Relaxed structures: amorphous Hf0.5Sc0.5O1.27N0.32 on 4H-SiC

The learned potential PET-MAD made the insulator by melting and quenching. DFT then relaxed each cell, the stacks only partly.

A periodic stack with two interfaces, and hydrogen caps where the channel is cut (C120H24Hf19N15O56Sc19Si120), relaxed in r2SCAN:
373
Lattice="9.2284 5.328 0 -9.2284 5.328 0 0 0 43.9686" pbc="T T T"
Si -4.607 2.718 0.025
Si 4.607 2.683 0
Si 0.007 5.317 0.008
Si -6.149 5.363 0.019
Si -1.561 8.015 0.045
Si 1.554 8.033 0.042
Si 6.115 5.332 0.06
C -3.089 1.795 0.629
C -0.008 1.78 0.577
C 3.062 1.797 0.61
C -1.533 4.434 0.577
C 1.526 4.444 0.627
C -7.702 4.472 0.602
C -4.599 4.49 0.62
C 7.686 4.455 0.629
C -3.077 7.118 0.634
C 0.006 7.113 0.59
C 3.079 7.123 0.613
C 4.595 4.444 0.653
Si -3.076 1.781 2.512
Si -0.003 1.775 2.483
Si 3.072 1.78 2.505
Si -7.695 4.449 2.508
Si -1.537 4.433 2.492
Si 1.534 4.437 2.511
Si 4.609 4.439 2.521
Si 7.692 4.443 2.513
Si -4.607 4.453 2.509
Si -3.078 7.104 2.514
Si 0.003 7.101 2.514
Si 3.078 7.105 2.511
C -1.538 0.888 3.142
C 1.538 0.888 3.142
C -6.152 3.552 3.142
C -3.076 3.552 3.142
C 0 3.552 3.142
C 3.076 3.552 3.142
C 6.152 3.552 3.142
C -4.614 6.216 3.142
C -1.538 6.216 3.142
C 1.538 6.216 3.142
C 4.614 6.216 3.142
C 0 8.88 3.142
Si -1.538 0.888 5.036
Si 1.538 0.888 5.036
Si -6.152 3.552 5.036
Si -3.076 3.552 5.036
Si 0 3.552 5.036
Si 3.076 3.552 5.036
Si 6.152 3.552 5.036
Si -4.614 6.216 5.036
Si -1.538 6.216 5.036
Si 1.538 6.216 5.036
Si 4.614 6.216 5.036
Si 0 8.88 5.036
C -3.076 1.776 5.666
C 0 1.776 5.666
C 3.076 1.776 5.666
C -7.69 4.44 5.666
C -4.614 4.44 5.666
C -1.538 4.44 5.666
C 1.538 4.44 5.666
C 4.614 4.44 5.666
C 7.69 4.44 5.666
C -3.076 7.104 5.666
C 0 7.104 5.666
C 3.076 7.104 5.666
Si -3.076 1.776 7.554
Si 0 1.776 7.554
Si 3.076 1.776 7.554
Si -7.69 4.44 7.554
Si -4.614 4.44 7.554
Si -1.538 4.44 7.554
Si 1.538 4.44 7.554
Si 4.614 4.44 7.554
Si 7.69 4.44 7.554
Si -3.076 7.104 7.554
Si 0 7.104 7.554
Si 3.076 7.104 7.554
C 0 0 8.178
C -4.614 2.664 8.178
C -1.538 2.664 8.178
C 1.538 2.664 8.178
C 4.614 2.664 8.178
C -6.152 5.328 8.178
C -3.076 5.328 8.178
C 0 5.328 8.178
C 3.076 5.328 8.178
C 6.152 5.328 8.178
C -1.538 7.992 8.178
C 1.538 7.992 8.178
Si 0 0 10.071
Si -4.614 2.664 10.071
Si -1.538 2.664 10.071
Si 1.538 2.664 10.071
Si 4.614 2.664 10.071
Si -6.152 5.328 10.071
Si -3.076 5.328 10.071
Si 0 5.328 10.071
Si 3.076 5.328 10.071
Si 6.152 5.328 10.071
Si -1.538 7.992 10.071
Si 1.538 7.992 10.071
C -3.076 1.776 10.702
C 0 1.776 10.702
C 3.076 1.776 10.702
C -7.69 4.44 10.702
C -4.614 4.44 10.702
C -1.538 4.44 10.702
C 1.538 4.44 10.702
C 4.614 4.44 10.702
C 7.69 4.44 10.702
C -3.076 7.104 10.702
C 0 7.104 10.702
C 3.076 7.104 10.702
H -3.076 1.776 11.772
H 0 1.776 11.772
H 3.076 1.776 11.772
H -7.69 4.44 11.772
H -4.614 4.44 11.772
H -1.538 4.44 11.772
H 1.538 4.44 11.772
H 4.614 4.44 11.772
H 7.69 4.44 11.772
H -3.076 7.104 11.772
H 0 7.104 11.772
H 3.076 7.104 11.772
H -3.076 1.776 15.632
H 0 1.776 15.632
H 3.076 1.776 15.632
H -7.69 4.44 15.632
H -4.614 4.44 15.632
H -1.538 4.44 15.632
H 1.538 4.44 15.632
H 4.614 4.44 15.632
H 7.69 4.44 15.632
H -3.076 7.104 15.632
H 0 7.104 15.632
H 3.076 7.104 15.632
C -3.076 1.776 16.702
C 0 1.776 16.702
C 3.076 1.776 16.702
C -7.69 4.44 16.702
C -4.614 4.44 16.702
C -1.538 4.44 16.702
C 1.538 4.44 16.702
C 4.614 4.44 16.702
C 7.69 4.44 16.702
C -3.076 7.104 16.702
C 0 7.104 16.702
C 3.076 7.104 16.702
Si 0 0 17.333
Si -4.614 2.664 17.333
Si -1.538 2.664 17.333
Si 1.538 2.664 17.333
Si 4.614 2.664 17.333
Si -6.152 5.328 17.333
Si -3.076 5.328 17.333
Si 0 5.328 17.333
Si 3.076 5.328 17.333
Si 6.152 5.328 17.333
Si -1.538 7.992 17.333
Si 1.538 7.992 17.333
C 0 0 19.227
C -4.614 2.664 19.227
C -1.538 2.664 19.227
C 1.538 2.664 19.227
C 4.614 2.664 19.227
C -6.152 5.328 19.227
C -3.076 5.328 19.227
C 0 5.328 19.227
C 3.076 5.328 19.227
C 6.152 5.328 19.227
C -1.538 7.992 19.227
C 1.538 7.992 19.227
Si -3.076 1.776 19.85
Si 0 1.776 19.85
Si 3.076 1.776 19.85
Si -7.69 4.44 19.85
Si -4.614 4.44 19.85
Si -1.538 4.44 19.85
Si 1.538 4.44 19.85
Si 4.614 4.44 19.85
Si 7.69 4.44 19.85
Si -3.076 7.104 19.85
Si 0 7.104 19.85
Si 3.076 7.104 19.85
C -3.076 1.776 21.738
C 0 1.776 21.738
C 3.076 1.776 21.738
C -7.69 4.44 21.738
C -4.614 4.44 21.738
C -1.538 4.44 21.738
C 1.538 4.44 21.738
C 4.614 4.44 21.738
C 7.69 4.44 21.738
C -3.076 7.104 21.738
C 0 7.104 21.738
C 3.076 7.104 21.738
Si -1.538 0.888 22.369
Si 1.538 0.888 22.369
Si -6.152 3.552 22.369
Si -3.076 3.552 22.369
Si 0 3.552 22.369
Si 3.076 3.552 22.369
Si 6.152 3.552 22.369
Si -4.614 6.216 22.369
Si -1.538 6.216 22.369
Si 1.538 6.216 22.369
Si 4.614 6.216 22.369
Si 0 8.88 22.369
C -1.538 0.888 24.262
C 1.538 0.888 24.262
C -6.152 3.552 24.262
C -3.076 3.552 24.262
C 0 3.552 24.262
C 3.076 3.552 24.262
C 6.152 3.552 24.262
C -4.614 6.216 24.262
C -1.538 6.216 24.262
C 1.538 6.216 24.262
C 4.614 6.216 24.262
C 0 8.88 24.262
Si 0.001 1.76 24.897
Si -7.689 4.438 24.881
Si -4.614 4.432 24.877
Si -1.537 4.436 24.902
Si 1.536 4.438 24.893
Si 4.613 4.443 24.916
Si -6.149 7.101 24.876
Si -3.079 7.108 24.893
Si -0.001 7.103 24.894
Si 3.083 7.095 24.9
Si 6.155 7.099 24.892
Si -1.539 9.764 24.927
C 0.012 1.718 26.787
C -4.612 4.414 26.756
C -1.537 4.426 26.823
C 1.528 4.415 26.776
C 4.606 4.447 26.843
C -6.143 7.09 26.751
C -3.091 7.102 26.783
C 0.003 7.096 26.784
C 3.096 7.075 26.796
C 6.166 7.093 26.774
C 1.562 9.744 26.76
C -1.543 9.74 26.861
Si -6.136 5.312 27.338
Si -1.509 2.62 27.396
Si 1.54 2.626 27.359
Si 4.592 2.668 27.415
Si -3.104 5.322 27.36
Si 0.016 5.323 27.412
Si 1.564 7.971 27.358
Si 4.636 7.975 27.419
Si 3.037 5.308 27.47
Si 6.145 5.345 27.455
Si -1.547 7.938 27.459
Si 0.047 10.578 27.494
O -1.443 2.505 29.042
O 1.547 2.544 28.992
O -6.062 5.303 29.006
O -3.213 5.434 29.009
O 1.651 7.977 28.998
O 4.448 2.647 29.071
O -4.455 2.654 29.051
O 2.839 5.261 29.1
O 0.019 5.433 29.061
O 6.187 5.47 29.129
O -1.601 7.843 29.115
N 0.181 10.411 29.221
Sc -1.58 9.657 30.1
Sc 0.117 1.653 30.234
Sc -1.58 5.637 30.282
Hf -4.678 6.324 30.261
Hf -3.08 2.012 30.361
Sc 2.564 3.622 30.428
Sc 1.443 6.422 30.434
Hf 1.937 9.522 30.374
O -2.269 3.85 31.206
O -1.526 0.889 31.29
O 0.647 3.275 31.306
O 3.321 2.062 31.458
O -5.459 4.823 31.517
O 1.725 8.009 31.55
O -3.114 6.407 31.591
O 2.503 5.211 31.695
O -8.101 5.55 31.729
O -0.317 5.997 31.809
O 5.026 7.077 31.97
O -1.338 8.999 31.959
Hf -0.667 3.726 32.77
Sc -3.551 4.548 32.751
Hf -6.502 6.052 33.007
Sc -1.756 7.323 33.048
Hf 8.67 5.189 33.2
O -0.133 1.913 33.525
Hf 2.06 5.569 33.581
O -2.483 3.022 33.66
Hf 5.563 6.668 33.822
O -1.95 5.405 33.861
O 2.862 2.429 34.061
O -4.982 5.202 34.095
N 0.611 4.349 34.342
O 7.05 5.48 34.288
O -0.597 8.557 34.445
N 3.832 5.234 34.614
N -7.924 5.38 34.553
O 1.875 7.277 34.604
O -3.292 7.912 34.559
O 4.668 7.861 35.103
Hf 1.044 2.411 35.179
Hf 4.196 3.338 35.352
Hf 1.185 8.934 35.486
Sc -1.217 4.796 35.698
Hf -4.739 4.4 35.93
Sc 3.288 6.747 36.141
Sc -2.015 8.337 36.05
N 2.595 2.799 36.692
N -0.174 3.134 36.73
O -2.926 4.022 36.889
N -1.461 6.494 36.946
N 2.95 8.779 36.889
O 5.478 3.721 37.044
O -0.149 8.972 37.082
O -4.655 6.01 37.2
O 1.518 5.953 37.259
O 4.694 6.421 37.527
Hf 1.413 4.058 37.877
Sc 0.07 7.061 38.192
Sc -1.411 2.861 38.316
Sc -2.954 5.737 38.315
Sc -5.914 6.985 38.489
Sc 0.124 10.36 38.539
Hf -4.703 2.794 38.726
Hf 4.873 4.754 38.803
O -1.309 0.965 39.125
N 3.087 3.761 39.296
O -7.487 5.892 39.273
N 0.019 3.854 39.531
N -3.054 3.841 39.575
O -4.341 6.456 39.782
O -1.406 6.555 39.835
O 0.289 8.815 39.806
O 6.294 4.072 39.964
O 4.698 6.533 39.959
O -5.952 3.556 40.052
O 1.485 6.305 40.157
Hf 1.845 4.231 40.981
Hf -1.528 4.247 41.057
Sc -7.643 4.766 41.078
Sc -3.213 7.655 41.062
Sc -4.549 4.727 41.176
Hf 7.472 6.02 41.202
Hf -0.004 7.25 41.157
Sc 3.251 7.037 41.303
N -1.614 2.546 42.138
N 9.125 5.313 42.128
O -0.001 5.337 42.245
N -2.929 5.417 42.16
O 1.534 2.773 42.285
O -6.163 5.334 42.317
N 2.972 5.308 42.259
O -1.526 7.951 42.346
O 1.545 8.114 42.304
O -4.694 2.877 42.36
O 6.122 5.336 42.407
O -4.575 7.994 42.355
Si -0.028 0.015 43.874
Si -1.556 2.639 43.885
Si 1.527 2.678 43.923
Si 3.07 5.317 43.944
Si -3.044 5.367 43.893

A periodic stack with two interfaces, and hydrogen caps where the channel is cut (C120H24Hf19N15O56Sc19Si120), relaxed in r2SCAN:
373
Lattice="9.2284 5.328 0 -9.2284 5.328 0 0 0 43.8084" pbc="T T T"
Si -1.52 2.681 -0.001
Si 6.202 5.339 0.028
Si 0.042 5.356 0.002
Si 1.576 8.006 0.042
Si 4.625 2.707 0.067
Si -6.129 5.356 0.088
C -3.045 1.796 0.635
C 0.022 1.776 0.574
C 3.082 1.808 0.628
C -7.669 4.446 0.637
C -4.588 4.463 0.639
C -1.514 4.475 0.592
C 1.566 4.469 0.604
C 4.631 4.475 0.637
C -3.068 7.122 0.629
C 0.008 7.133 0.571
C 3.106 7.12 0.616
C -1.51 9.762 0.624
Si -3.071 1.779 2.513
Si 0.005 1.772 2.481
Si 3.072 1.783 2.518
Si -7.69 4.439 2.519
Si -4.607 4.441 2.519
Si -1.533 4.446 2.5
Si 1.545 4.442 2.499
Si 4.614 4.449 2.515
Si -3.074 7.107 2.515
Si 0 7.109 2.504
Si 3.084 7.103 2.506
Si -1.532 9.766 2.506
C -1.538 0.888 3.142
C 1.538 0.888 3.142
C -6.152 3.552 3.142
C -3.076 3.552 3.142
C 0 3.552 3.142
C 3.076 3.552 3.142
C 6.152 3.552 3.142
C -4.614 6.216 3.142
C -1.538 6.216 3.142
C 1.538 6.216 3.142
C 4.614 6.216 3.142
C 0 8.88 3.142
Si -1.538 0.888 5.036
Si 1.538 0.888 5.036
Si -6.152 3.552 5.036
Si -3.076 3.552 5.036
Si 0 3.552 5.036
Si 3.076 3.552 5.036
Si 6.152 3.552 5.036
Si -4.614 6.216 5.036
Si -1.538 6.216 5.036
Si 1.538 6.216 5.036
Si 4.614 6.216 5.036
Si 0 8.88 5.036
C -3.076 1.776 5.666
C 0 1.776 5.666
C 3.076 1.776 5.666
C -7.69 4.44 5.666
C -4.614 4.44 5.666
C -1.538 4.44 5.666
C 1.538 4.44 5.666
C 4.614 4.44 5.666
C 7.69 4.44 5.666
C -3.076 7.104 5.666
C 0 7.104 5.666
C 3.076 7.104 5.666
Si -3.076 1.776 7.554
Si 0 1.776 7.554
Si 3.076 1.776 7.554
Si -7.69 4.44 7.554
Si -4.614 4.44 7.554
Si -1.538 4.44 7.554
Si 1.538 4.44 7.554
Si 4.614 4.44 7.554
Si 7.69 4.44 7.554
Si -3.076 7.104 7.554
Si 0 7.104 7.554
Si 3.076 7.104 7.554
C 0 0 8.178
C -4.614 2.664 8.178
C -1.538 2.664 8.178
C 1.538 2.664 8.178
C 4.614 2.664 8.178
C -6.152 5.328 8.178
C -3.076 5.328 8.178
C 0 5.328 8.178
C 3.076 5.328 8.178
C 6.152 5.328 8.178
C -1.538 7.992 8.178
C 1.538 7.992 8.178
Si 0 0 10.071
Si -4.614 2.664 10.071
Si -1.538 2.664 10.071
Si 1.538 2.664 10.071
Si 4.614 2.664 10.071
Si -6.152 5.328 10.071
Si -3.076 5.328 10.071
Si 0 5.328 10.071
Si 3.076 5.328 10.071
Si 6.152 5.328 10.071
Si -1.538 7.992 10.071
Si 1.538 7.992 10.071
C -3.076 1.776 10.702
C 0 1.776 10.702
C 3.076 1.776 10.702
C -7.69 4.44 10.702
C -4.614 4.44 10.702
C -1.538 4.44 10.702
C 1.538 4.44 10.702
C 4.614 4.44 10.702
C 7.69 4.44 10.702
C -3.076 7.104 10.702
C 0 7.104 10.702
C 3.076 7.104 10.702
H -3.076 1.776 11.772
H 0 1.776 11.772
H 3.076 1.776 11.772
H -7.69 4.44 11.772
H -4.614 4.44 11.772
H -1.538 4.44 11.772
H 1.538 4.44 11.772
H 4.614 4.44 11.772
H 7.69 4.44 11.772
H -3.076 7.104 11.772
H 0 7.104 11.772
H 3.076 7.104 11.772
H -3.076 1.776 15.632
H 0 1.776 15.632
H 3.076 1.776 15.632
H -7.69 4.44 15.632
H -4.614 4.44 15.632
H -1.538 4.44 15.632
H 1.538 4.44 15.632
H 4.614 4.44 15.632
H 7.69 4.44 15.632
H -3.076 7.104 15.632
H 0 7.104 15.632
H 3.076 7.104 15.632
C -3.076 1.776 16.702
C 0 1.776 16.702
C 3.076 1.776 16.702
C -7.69 4.44 16.702
C -4.614 4.44 16.702
C -1.538 4.44 16.702
C 1.538 4.44 16.702
C 4.614 4.44 16.702
C 7.69 4.44 16.702
C -3.076 7.104 16.702
C 0 7.104 16.702
C 3.076 7.104 16.702
Si 0 0 17.333
Si -4.614 2.664 17.333
Si -1.538 2.664 17.333
Si 1.538 2.664 17.333
Si 4.614 2.664 17.333
Si -6.152 5.328 17.333
Si -3.076 5.328 17.333
Si 0 5.328 17.333
Si 3.076 5.328 17.333
Si 6.152 5.328 17.333
Si -1.538 7.992 17.333
Si 1.538 7.992 17.333
C 0 0 19.227
C -4.614 2.664 19.227
C -1.538 2.664 19.227
C 1.538 2.664 19.227
C 4.614 2.664 19.227
C -6.152 5.328 19.227
C -3.076 5.328 19.227
C 0 5.328 19.227
C 3.076 5.328 19.227
C 6.152 5.328 19.227
C -1.538 7.992 19.227
C 1.538 7.992 19.227
Si -3.076 1.776 19.85
Si 0 1.776 19.85
Si 3.076 1.776 19.85
Si -7.69 4.44 19.85
Si -4.614 4.44 19.85
Si -1.538 4.44 19.85
Si 1.538 4.44 19.85
Si 4.614 4.44 19.85
Si 7.69 4.44 19.85
Si -3.076 7.104 19.85
Si 0 7.104 19.85
Si 3.076 7.104 19.85
C -3.076 1.776 21.738
C 0 1.776 21.738
C 3.076 1.776 21.738
C -7.69 4.44 21.738
C -4.614 4.44 21.738
C -1.538 4.44 21.738
C 1.538 4.44 21.738
C 4.614 4.44 21.738
C 7.69 4.44 21.738
C -3.076 7.104 21.738
C 0 7.104 21.738
C 3.076 7.104 21.738
Si -1.538 0.888 22.369
Si 1.538 0.888 22.369
Si -6.152 3.552 22.369
Si -3.076 3.552 22.369
Si 0 3.552 22.369
Si 3.076 3.552 22.369
Si 6.152 3.552 22.369
Si -4.614 6.216 22.369
Si -1.538 6.216 22.369
Si 1.538 6.216 22.369
Si 4.614 6.216 22.369
Si 0 8.88 22.369
C -1.538 0.888 24.262
C 1.538 0.888 24.262
C -6.152 3.552 24.262
C -3.076 3.552 24.262
C 0 3.552 24.262
C 3.076 3.552 24.262
C 6.152 3.552 24.262
C -4.614 6.216 24.262
C -1.538 6.216 24.262
C 1.538 6.216 24.262
C 4.614 6.216 24.262
C 0 8.88 24.262
Si -0.005 1.778 24.888
Si 3.073 1.774 24.907
Si -4.616 4.431 24.895
Si -1.548 4.433 24.897
Si 1.534 4.433 24.897
Si 4.611 4.437 24.914
Si 7.689 4.444 24.889
Si -3.08 7.098 24.864
Si -0.001 7.095 24.874
Si 3.081 7.104 24.919
Si 6.145 7.097 24.912
Si 1.538 9.76 24.883
C -3.09 7.082 26.73
C -0.021 1.773 26.771
C -4.629 4.412 26.79
C -1.584 4.41 26.803
C 1.507 4.413 26.794
C 4.589 4.415 26.822
C -6.165 7.08 26.829
C -0.021 7.066 26.75
C 3.071 7.097 26.841
C 6.125 7.073 26.812
C 1.527 9.739 26.764
C -1.54 9.763 26.783
Si -1.557 7.969 27.298
Si -1.578 2.621 27.426
Si 1.509 2.637 27.437
Si -9.214 5.33 27.36
Si -6.17 5.279 27.393
Si -3.118 5.328 27.393
Si -0.045 5.289 27.374
Si 3.026 5.309 27.442
Si -4.599 7.95 27.41
Si 1.5 7.964 27.408
Si 6.141 5.298 27.487
Si 4.621 7.981 27.493
O -1.6 7.951 28.948
O -6.181 5.198 29.04
O -0.112 5.224 29.036
O -9.101 5.381 29.005
O -3.251 5.461 29.046
O 1.337 7.89 29.025
O -1.608 2.58 29.08
O 1.408 2.554 29.098
O 2.947 5.25 29.075
O -4.431 7.908 29.068
O -4.468 2.767 29.162
N 6.165 5.243 29.208
Sc 4.435 4.395 30.037
Sc -1.125 9.67 30.163
Sc -0.165 3.402 30.276
Sc -7.535 6.144 30.335
Sc -4.711 4.509 30.354
Hf 0.611 6.641 30.398
Hf -2.818 7.075 30.392
Sc 6.116 6.977 30.481
N -0.869 7.741 31.364
O 0.531 4.883 31.538
O -3.085 5.446 31.514
O 4.566 5.757 31.539
O -5.847 5.871 31.493
O 0.519 10.159 31.514
O 7.167 5.452 31.604
O -3.954 8.26 31.607
O 0.788 2.188 31.678
O -1.731 2.812 31.758
O 1.866 7.428 31.76
O -4.429 3.143 32.069
Sc -0.593 0.966 32.674
Hf 0.611 8.603 32.791
Sc 5.71 4.615 32.923
Sc 3.529 6.968 32.87
Hf -2.817 4.084 33.007
Hf -5.163 6.959 33.075
O 2.801 3.296 33.185
Hf 0.821 3.879 33.26
O -1.067 4.831 34.005
N -3.914 5.58 34.123
O 1.846 5.586 34.115
O 0.465 10.27 34.125
O -0.281 2.304 34.151
O 7.153 5.184 34.219
O 2.4 8.316 34.195
N 4.55 5.83 34.312
N 5.139 2.997 34.441
O -0.601 7.697 34.402
O -6.431 6.156 34.56
O -3.015 3.132 34.987
Hf 3.483 4.21 34.969
Hf -2.669 6.991 35.038
Sc -5.506 4.417 35.092
Hf 1.064 1.38 35.429
O 1.454 3.398 35.404
Sc 6.129 6.46 35.446
Hf 1.25 6.864 35.588
Hf -0.856 9.469 35.566
Hf -1.401 4.225 35.941
O -0.739 0.624 36.312
O -2.228 8.392 36.595
O 0.679 8.661 36.647
O -2.497 5.706 36.687
N 0.196 5.532 36.775
O 2.724 7.024 36.929
O 3.241 4.226 37.012
O -5.831 4.48 37.029
O 5.681 5.794 37.266
N 1.572 1.654 37.445
O -0.764 3.03 37.368
Hf 1.29 3.783 37.609
Sc -0.399 1.161 38.224
Sc 3.87 5.774 38.166
Hf 1.961 8.477 38.247
Sc -6.066 6.049 38.31
Sc 6.317 4.087 38.407
Hf -1.029 6.417 38.417
O 7.981 4.864 39.125
O -2.422 7.604 39.331
N 0.46 7.513 39.407
N 1.757 4.539 39.552
N -7.039 4.737 39.565
O -1.107 4.944 39.626
N 4.775 4.69 39.664
O 3.206 7.339 39.681
O 0.17 2.034 39.861
O -5.329 7.13 39.86
Hf 1.526 6.219 40.742
Sc -0.621 9.07 40.732
Hf 3.308 3.593 40.751
Hf -0.206 3.613 40.958
Sc 1.452 0.896 41.063
Sc 4.943 6.208 41.146
Sc -3.356 7.024 41.062
Hf -6.062 3.626 41.173
N 1.584 2.795 41.998
N 3.164 5.388 41.987
N 0.109 10.447 42.02
N -4.566 2.737 42.074
O 0.19 5.4 42.113
O -3.134 5.452 42.147
O -1.679 7.96 42.099
O 1.657 7.968 42.123
O -1.479 2.819 42.172
O 4.617 2.764 42.222
O -6.189 5.331 42.227
O 6.257 5.341 42.22
Si 1.554 2.704 43.735
Si 3.111 5.357 43.741
Si 0.014 10.63 43.719
Si -4.563 2.694 43.788
Si -3.072 5.352 43.777
Si -1.559 8.012 43.771
